Relaxed surfaces of La2Sr29O32 (I4/mmm)

Miller indices refer to the conventional cell with roughly a = 10.3 Å, c = 20.6 Å. A slab's termination, or an adsorbate's site, needn't be the most stable one. Unless it was free, the lattice is the bulk crystal's, which may come from another functional.

A (001) slab (2 La, 32 O and 29 Sr atoms), relaxed in r2SCAN:
63
Lattice="10.3119 0 0 0 10.3119 0 0 0 25.9813" pbc="T T F"
La 0 0 7.823
O 8.079 0.204 7.95
Sr 7.612 2.372 7.931
O 9.859 2.784 7.865
Sr 0 5.156 7.919
O 0.453 7.528 7.865
Sr 2.7 7.94 7.931
O 2.233 10.108 7.95
O 5.156 5.156 10.023
O 0 0 10.187
O 0 5.156 10.239
Sr 2.699 0.139 10.321
O 7.623 2.634 10.301
O 2.689 7.678 10.301
Sr 7.613 10.173 10.321
Sr 0.045 2.606 10.367
Sr 10.267 7.706 10.367
O 5.156 0 10.508
O 2.576 2.649 10.612
Sr 5.087 2.643 10.596
Sr 2.783 5.117 10.642
Sr 7.529 5.195 10.642
Sr 5.225 7.669 10.596
O 7.736 7.663 10.612
Sr 7.734 2.546 12.915
Sr 2.578 7.766 12.915
Sr 0 0 12.991
O 2.509 0 12.991
Sr 5.156 0 12.991
O 7.803 0 12.991
O 5.156 2.452 12.991
O 0 2.56 12.991
Sr 0 5.156 12.991
O 2.409 5.156 12.991
O 7.903 5.156 12.991
O 0 7.752 12.991
O 5.156 7.86 12.991
Sr 2.578 2.546 13.066
Sr 7.734 7.766 13.066
Sr 7.529 5.117 15.339
Sr 2.783 5.195 15.339
Sr 5.225 2.643 15.386
O 7.736 2.649 15.37
O 2.576 7.663 15.37
Sr 5.087 7.669 15.386
O 5.156 0 15.474
Sr 10.267 2.606 15.614
Sr 0.045 7.706 15.614
Sr 7.613 0.139 15.66
O 2.689 2.634 15.68
O 0 5.156 15.742
O 7.623 7.678 15.68
Sr 2.699 10.173 15.66
O 0 0 15.795
O 5.156 5.156 15.958
O 2.233 0.204 18.031
O 8.079 10.108 18.031
Sr 2.7 2.372 18.05
O 0.453 2.784 18.117
Sr 0 5.156 18.062
O 9.859 7.528 18.117
Sr 7.612 7.94 18.05
La 0 0 18.158

A (101) slab (4 La, 64 O and 58 Sr atoms), relaxed in r2SCAN with the first 63 atoms held:
126
Lattice="10.3119 0 0 -5.156 11.5554 0 0 0 33.0166" pbc="T T F"
Sr -2.634 9.188 12.422
Sr 2.634 9.187 12.422
O 2.588 3.489 12.45
O 7.724 3.489 12.45
Sr 0 3.563 12.454
Sr 5.156 3.596 12.452
O 0 9.316 12.486
O 5.156 9.581 12.618
Sr 5.156 0.026 13.615
La 0 0.084 13.644
O 2.512 0.053 13.629
O 7.8 0.053 13.629
O 0 5.794 13.636
Sr 2.65 5.836 13.551
Sr 7.662 5.836 13.551
O 5.156 5.727 13.77
O 5.156 2.292 14.745
Sr 0 8.08 14.706
Sr 5.156 8.062 14.679
O 0 2.305 14.751
Sr 2.617 2.395 14.796
Sr 7.695 2.395 14.796
O -2.588 8.127 14.763
O 2.588 8.127 14.763
Sr 0 4.654 15.922
O 2.555 4.654 15.922
Sr 5.156 4.654 15.922
O 7.757 4.654 15.922
Sr -2.578 10.431 15.922
Sr 2.578 10.431 15.922
O 5.156 10.487 15.877
O 0 10.375 15.968
Sr -2.617 6.912 17.049
Sr 2.617 6.912 17.049
Sr 0 1.227 17.139
O 2.588 1.18 17.082
O 7.724 1.18 17.082
O 0 7.003 17.094
O 5.156 7.016 17.1
Sr 5.156 1.245 17.166
O 5.156 3.581 18.075
O 0 3.514 18.209
La 0 9.223 18.201
O -2.512 9.255 18.216
O 2.512 9.255 18.216
Sr 5.156 9.281 18.23
Sr 2.65 3.471 18.294
Sr 7.662 3.471 18.294
O 0 11.282 19.227
Sr 2.634 0.12 19.423
Sr 7.678 0.12 19.423
Sr 0 5.745 19.391
Sr 5.156 5.712 19.393
O -2.588 5.818 19.394
O 2.588 5.818 19.394
O 5.156 11.547 19.359
Sr 0 2.353 20.537
O 2.405 2.353 20.537
O 7.907 2.353 20.537
Sr -2.578 8.131 20.537
O 0 8.134 20.464
Sr 2.578 8.131 20.537
O 5.156 8.128 20.609
Sr 2.478 0.088 7.939
Sr 7.834 0.088 7.939
Sr 0 5.993 7.936
O 5.156 0.181 8.007
O -2.568 5.93 8.033
O 2.568 5.93 8.033
Sr 5.156 6.006 7.95
O 0 0.202 8.077
O 5.156 8.163 8.811
La 5.156 2.196 9.05
O 2.645 2.149 9.108
O 7.667 2.149 9.108
Sr 0 2.299 9.143
O 0 8.023 9.095
Sr -2.668 7.999 9.16
Sr 2.668 7.999 9.16
O 5.156 4.376 9.851
O 0 4.622 10.039
Sr 0 10.274 10.034
Sr 2.626 4.661 10.08
Sr 7.686 4.661 10.08
Sr 5.156 10.257 10.056
O -2.587 10.433 10.057
O 2.587 10.433 10.057
O 5.156 1.223 11.232
Sr 0 6.922 11.336
O -2.422 6.966 11.339
O 2.422 6.966 11.339
O 0 1.217 11.418
Sr 2.58 1.157 11.358
Sr 7.732 1.157 11.358
Sr 2.633 4.585 21.594
Sr 7.679 4.585 21.594
Sr 5.156 10.513 21.647
O 0 4.689 21.68
O -2.562 10.429 21.671
O 2.562 10.429 21.671
Sr 0 10.615 21.676
O 5.156 4.981 21.804
Sr 0 6.997 22.933
O 0 1.139 23.019
Sr 2.625 1.238 22.973
Sr 7.687 1.238 22.973
O -2.63 6.96 23.001
O 2.63 6.96 23.001
La 5.156 7.026 22.995
O 5.156 1.074 23.26
Sr 0 3.523 23.841
Sr 5.156 3.505 23.757
O 2.582 3.601 23.861
O 7.73 3.601 23.861
O 5.156 9.33 23.855
Sr -2.528 9.356 23.895
O 0 9.366 23.853
Sr 2.528 9.356 23.895
O 5.156 5.681 24.902
O 0 5.629 24.965
O -2.612 11.397 25.035
O 2.612 11.397 25.035
Sr 2.533 5.588 25.067
Sr 7.779 5.588 25.067
Sr 5.156 11.396 25.09
Sr 0 11.362 25.205

A (105) slab (6 La, 96 O and 87 Sr atoms), relaxed in r2SCAN with the first 73 atoms held:
189
Lattice="10.3119 0 0 -5.156 27.7767 0 0 0 26.7641" pbc="T T F"
Sr 2.522 6.771 11.266
Sr 7.79 6.771 11.266
Sr 0 12.486 11.662
O 2.601 12.486 11.662
Sr 5.156 12.486 11.662
O 7.711 12.486 11.662
O 5.156 26.302 11.659
Sr -2.578 26.374 11.662
O 0 26.446 11.665
Sr 2.578 26.374 11.662
O 2.568 4.352 12.133
O 7.744 4.352 12.133
Sr -2.522 18.2 12.059
Sr 2.522 18.2 12.059
Sr 0 4.43 12.205
Sr 5.156 4.404 12.185
O 5.156 18.253 12.192
O 0 18.364 12.467
Sr 2.506 10.026 12.649
Sr 7.806 10.026 12.649
O 5.156 10.114 12.614
O 0 10.253 12.558
O -2.644 23.97 12.594
Sr 0 23.981 12.622
O 2.644 23.97 12.594
La 5.156 23.957 12.562
Sr 0 15.859 12.998
Sr 5.156 15.854 13.03
O 0 1.932 13.052
O 5.156 1.938 13.065
O -2.568 15.852 13.104
O 2.568 15.852 13.104
Sr 2.539 1.975 13.159
Sr 7.773 1.975 13.159
O 5.156 21.639 13.53
O 2.751 7.7 13.582
Sr 5.156 7.7 13.582
O 7.561 7.7 13.582
O 0 21.539 13.634
Sr -2.578 21.589 13.582
Sr 2.578 21.589 13.582
Sr 2.539 13.425 14.005
Sr 7.773 13.425 14.005
O 0 13.468 14.112
O 5.156 13.463 14.098
O -2.588 27.325 14.06
Sr 0 27.323 14.133
O 2.588 27.325 14.06
Sr 5.156 27.318 14.166
Sr 2.506 5.374 14.515
Sr 7.806 5.374 14.515
Sr 5.156 19.196 14.542
O 0 5.147 14.606
O 5.156 5.286 14.55
O -2.512 19.207 14.569
La 0 19.22 14.602
O 2.512 19.207 14.569
O 5.156 24.814 14.697
Sr 0 10.97 14.959
O 2.568 11.049 15.031
Sr 5.156 10.996 14.979
O 7.744 11.049 15.031
O 0 24.924 14.971
Sr -2.634 24.977 15.105
Sr 2.634 24.977 15.105
Sr 0 2.915 15.501
O 2.601 2.915 15.501
Sr 5.156 2.915 15.501
O 7.711 2.915 15.501
O 5.156 16.731 15.498
Sr -2.578 16.803 15.501
Sr 2.578 16.803 15.501
O 0 16.875 15.504
Sr 5.156 21.724 7.838
Sr 0 21.926 7.804
O 0 7.828 7.943
Sr 2.653 7.985 7.904
Sr 7.659 7.985 7.904
O -2.603 21.826 7.935
O 2.603 21.826 7.935
O 5.156 7.902 7.99
Sr -2.635 27.635 8.333
Sr 2.635 27.635 8.333
O 2.583 13.732 8.427
Sr 5.156 13.75 8.394
O 7.729 13.732 8.427
Sr 0 13.837 8.41
O 5.156 27.642 8.466
O 0 27.73 8.579
La 0 5.711 8.729
O 2.532 5.759 8.839
O 7.78 5.759 8.839
Sr -2.419 19.494 8.792
Sr 2.419 19.494 8.792
O 5.156 19.668 8.849
O 0 19.943 8.825
Sr 5.156 5.721 8.892
O 0 11.566 9.347
Sr 0 25.425 9.348
Sr 5.156 25.393 9.283
O -2.574 25.544 9.34
O 2.574 25.544 9.34
Sr 2.56 11.599 9.376
O 5.156 11.568 9.379
Sr 7.752 11.599 9.376
Sr 5.156 17.352 9.732
O 0 3.483 9.836
O 5.156 3.362 9.913
Sr 2.556 3.483 9.859
Sr 7.756 3.483 9.859
O -2.797 17.379 9.885
O 2.797 17.379 9.885
Sr -2.563 22.947 10.046
Sr 2.563 22.947 10.046
O 2.568 9.047 10.068
O 7.744 9.047 10.068
Sr 0 9.17 10.142
Sr 5.156 9.181 10.148
O 5.156 23.023 10.117
O 0 23.081 10.097
O 2.643 1.034 10.51
O 7.669 1.034 10.51
Sr -2.5 15.055 10.484
Sr 2.5 15.055 10.484
Sr 0 1.047 10.626
La 5.156 1.056 10.619
O 5.156 14.864 10.579
O 0 14.715 10.679
O 0 6.547 10.789
O 5.156 6.688 11.149
Sr 5.156 20.545 11.154
O -2.559 20.639 11.211
Sr 0 20.558 11.163
O 2.559 20.639 11.211
Sr 2.536 8.564 16.059
Sr 7.776 8.564 16.059
O -2.601 22.507 16.126
O 2.601 22.507 16.126
Sr 0 22.609 16.239
Sr 5.156 22.599 16.151
O 5.156 8.73 16.253
O 0 0.713 16.501
Sr 0 14.426 16.53
La 5.156 14.414 16.546
O 5.156 0.586 16.589
O 0 8.797 16.558
Sr 2.5 0.413 16.672
Sr 7.812 0.413 16.672
O -2.642 14.46 16.656
O 2.642 14.46 16.656
Sr 0 6.162 16.813
O 2.576 6.25 16.797
O 7.736 6.25 16.797
O 0 20.049 16.841
O 5.156 20.005 16.798
Sr 5.156 6.158 16.853
Sr -2.629 20.199 16.942
Sr 2.629 20.199 16.942
Sr 2.573 11.99 17.267
O 5.156 12.024 17.283
Sr 7.739 11.99 17.267
O -2.395 25.843 17.276
O 2.395 25.843 17.276
O 0 11.886 17.369
Sr 0 25.876 17.427
O 0 3.909 17.815
Sr 2.559 3.904 17.821
O 5.156 3.912 17.799
Sr 7.753 3.904 17.821
O -2.584 17.741 17.861
O 2.584 17.741 17.861
Sr 0 17.872 17.908
Sr 5.156 17.855 17.865
Sr 5.156 9.83 18.332
O 2.45 9.894 18.311
O 7.862 9.894 18.311
O 0 23.682 18.336
La 0 9.863 18.447
O 5.156 23.356 18.362
Sr -2.793 23.887 18.412
Sr 2.793 23.887 18.412
O 5.156 15.502 18.575
O 2.584 1.725 18.735
O 7.728 1.725 18.735
O 0 15.58 18.689
Sr 0 1.62 18.755
Sr 5.156 1.71 18.772
Sr -2.519 15.613 18.834
Sr 2.519 15.613 18.834
